Relaxed crystal structures

Sr4BiO6 (R-3c), relaxed in r2SCAN:
{"group": "R-3c", "cell": {"a": 10.136, "c": 12.243}, "sites": [["Sr", "6a", 0, 0, 0.25], ["Sr", "18e", 0.3563, 0, 0.25], ["Bi", "6b", 0, 0, 0], ["O", "36f", 0.0321, 0.1937, 0.3922]]}
